Relaxed surfaces of AlRu4Ge3 (Pmmm)

Miller indices refer to the conventional cell with roughly a = 8.5 Å, b = 4.2 Å, c = 3.0 Å. A slab's termination, or an adsorbate's site, needn't be the most stable one. Unless it was free, the lattice is the bulk crystal's, which may come from another functional.

A (100) slab (1 Al, 3 Ge and 4 Ru atoms), relaxed in RPBE with the first 4 atoms held:
8
Lattice="3.0428 0 0 0 4.2788 0 0 0 20.912" pbc="T T F"
Ru 1.521 0 6.039
Ge 0 2.139 5.973
Al 0 0 8.142
Ru 1.521 2.139 8.142
Ge 0 2.139 10.222
Ru 1.521 0 10.27
Ru 1.521 2.139 12.292
Ge 0 0 12.544

A (100) slab with H added as an adsorbate (2 Al, 6 Ge, 1 H and 8 Ru atoms), relaxed in RPBE with the first 8 atoms held:
17
Lattice="3.0428 4.2788 0 -3.0428 4.2788 0 0 0 20.912" pbc="T T F"
Ge 0 2.139 5.973
Ru -1.521 4.279 6.039
Ru 1.521 4.279 6.039
Ge 0 6.418 5.973
Al 0 0 8.142
Ru -1.521 2.139 8.142
Ru 1.521 2.139 8.142
Al 0 4.279 8.142
Ge 0.017 2.139 10.216
Ge -0.017 6.418 10.216
Ru -1.521 4.203 10.296
Ru 1.521 4.355 10.296
Ru 1.521 2.139 12.243
Ru -1.521 2.139 12.441
Ge -3.042 4.278 12.551
Ge -0.001 4.278 12.551
H -1.521 2.152 14.063

A (100) slab with H added as an adsorbate (2 Al, 6 Ge, 1 H and 8 Ru atoms), relaxed in RPBE with the first 8 atoms held:
17
Lattice="3.0428 4.2788 0 -3.0428 4.2788 0 0 0 20.912" pbc="T T F"
Ge 0 0 5.84
Ge 0 4.279 5.84
Ru -1.521 2.139 6.09
Ru 1.521 2.139 6.09
Ru -1.521 4.279 8.089
Ru 1.521 4.279 8.089
Ge 0 2.139 8.171
Ge 0 6.418 8.171
Ru -1.521 2.149 10.222
Ru -1.521 6.409 10.222
Al 0.017 4.279 10.262
Al 3.026 4.279 10.262
Ru 1.521 4.279 12.329
Ge 0 2.139 12.426
Ru -1.521 4.279 12.415
Ge 0 6.418 12.426
H -1.521 4.279 14.042

A (100) slab with H added as an adsorbate (2 Al, 6 Ge, 1 H and 8 Ru atoms), relaxed in RPBE with the first 8 atoms held:
17
Lattice="3.0428 4.2788 0 -3.0428 4.2788 0 0 0 20.912" pbc="T T F"
Ge 0 2.139 5.973
Ru -1.521 4.279 6.039
Ru 1.521 4.279 6.039
Ge 0 6.418 5.973
Al 0 0 8.142
Ru -1.521 2.139 8.142
Ru 1.521 2.139 8.142
Al 0 4.279 8.142
Ge 0 2.139 10.221
Ge 0 6.418 10.21
Ru -1.521 4.279 10.299
Ru 1.521 4.279 10.299
Ru -1.402 2.139 12.37
Ru 1.402 2.139 12.37
Ge 0 4.392 12.493
Ge 0 8.444 12.493
H 0 2.139 13.572

A (100) slab with S added as an adsorbate (2 Al, 6 Ge, 8 Ru and 1 S atoms), relaxed in RPBE with the first 8 atoms held:
17
Lattice="3.0428 4.2788 0 -3.0428 4.2788 0 0 0 20.912" pbc="T T F"
Ge 0 2.139 5.973
Ru -1.521 4.279 6.039
Ru 1.521 4.279 6.039
Ge 0 6.418 5.973
Al 0 0 8.142
Ru -1.521 2.139 8.142
Ru 1.521 2.139 8.142
Al 0 4.279 8.142
Ge 0 2.133 10.204
Ge 0 6.413 10.208
Ru -1.51 4.267 10.31
Ru 1.51 4.267 10.31
Ru -1.415 6.44 12.325
Ru 1.415 6.44 12.325
Ge 0 0.121 12.46
Ge 0 4.005 12.733
S 0 5.779 14.177

A (100) slab with S added as an adsorbate (2 Al, 6 Ge, 8 Ru and 1 S atoms), relaxed in RPBE with the first 8 atoms held:
17
Lattice="3.0428 4.2788 0 -3.0428 4.2788 0 0 0 20.912" pbc="T T F"
Ge 0 0 5.84
Ge 0 4.279 5.84
Ru -1.521 2.139 6.09
Ru 1.521 2.139 6.09
Ru -1.521 4.279 8.089
Ru 1.521 4.279 8.089
Ge 0 2.139 8.171
Ge 0 6.418 8.171
Al 0 4.3 10.233
Al 0 8.529 10.222
Ru -1.503 2.134 10.267
Ru 1.503 2.134 10.267
Ge 0 1.838 12.405
Ru -1.399 4.295 12.358
Ru 1.399 4.295 12.358
Ge 0 6.557 12.402
S 0 3.408 14.079

A (100) slab with S added as an adsorbate (2 Al, 6 Ge, 8 Ru and 1 S atoms), relaxed in RPBE with the first 8 atoms held:
17
Lattice="3.0428 4.2788 0 -3.0428 4.2788 0 0 0 20.912" pbc="T T F"
Ge 0 0 5.84
Ge 0 4.279 5.84
Ru -1.521 2.139 6.09
Ru 1.521 2.139 6.09
Ru -1.521 4.279 8.089
Ru 1.521 4.279 8.089
Ge 0 2.139 8.171
Ge 0 6.418 8.171
Al 0 4.279 10.205
Al 0 0 10.283
Ru -1.521 2.139 10.261
Ru 1.521 2.139 10.261
Ge 0 2.286 12.363
Ge 0 6.271 12.363
Ru -1.618 4.279 12.471
Ru 1.618 4.279 12.471
S 0 0 14.299
